Crystal record: Sc2NiPtSe7 (Imma)

Sc2NiPtSe7 was built from Sc2Ni2O7 (Fd-3m; itself a constructed crystal) by replacing O by Se, then replacing 50% of the Ni by Pt in an ordered pattern.

Method
r2SCAN: meta-GGA DFT (VASP), gave the structure
PBEsol: plane-wave DFT (Quantum ESPRESSO), relaxed for itself
PET-OMat-S: machine-learned potential, relaxed for itself

Computing times, on virtual CPUs of a shared Intel Xeon server
Method | k-points | One run
r2SCAN (VASP) | 5×5×5 | not given
r2SCAN (GPAW) | 5×5×5 | 1.9 h on 8 CPUs
PBEsol (Quantum ESPRESSO) | 5×5×5 | not given
mBEEF (VASP) | 5×5×5 | not given
HSE06 (VASP) | 3×3×3 | not given
HSEsol (VASP) | 3×3×3 | not given
PET-OMat-S | n/a | under 1 s on 1 CPU
One run is the wall time to compute the 22-atom cell from scratch, at fixed geometry with those k-points, plus any analysis of its bands, orbitals and charges, which differs between methods.

The properties listed below are for a state with no moment on Ni.

Structure
Orthorhombic, Imma (No. 74), with a = 8.659 Å, b = 8.808 Å, c = 12.345 Å
Se 4e (0, 3/4, 0.1246), 4e (0, 1/4, 0.5833), 16j (0.291, 0.029, 0.1245), 4e (0, 1/4, 0.1526)
Sc 4d (1/4, 1/4, 3/4), 4a (0, 0, 0)
Pt 4c (1/4, 1/4, 1/4)
Ni 4b (0, 0, 1/2)

Sc has 8 Se at 2.66 to 2.99 Å; Ni has 6 Se at 2.39 to 2.43 Å; Pt has 6 Se at 2.48 to 2.51 Å.

Properties
Property | r2SCAN | PBEsol | PET-OMat-S
Formation energy (eV/atom) | −0.947 | −0.851 | −0.824
Volume per atom (Å³) | 21.40 | 20.74 | 21.74
Bulk modulus (GPa) | n/a | n/a | 83

It has no band gap in r2SCAN.

Stability
At 0 K, PET-OMat-S finds no imaginary vibration at the zone centre. Its r2SCAN energy of mixing from Sc2Ni2Se7 and Sc2Pt2Se7 in the Fd-3m structure is +6 meV/atom.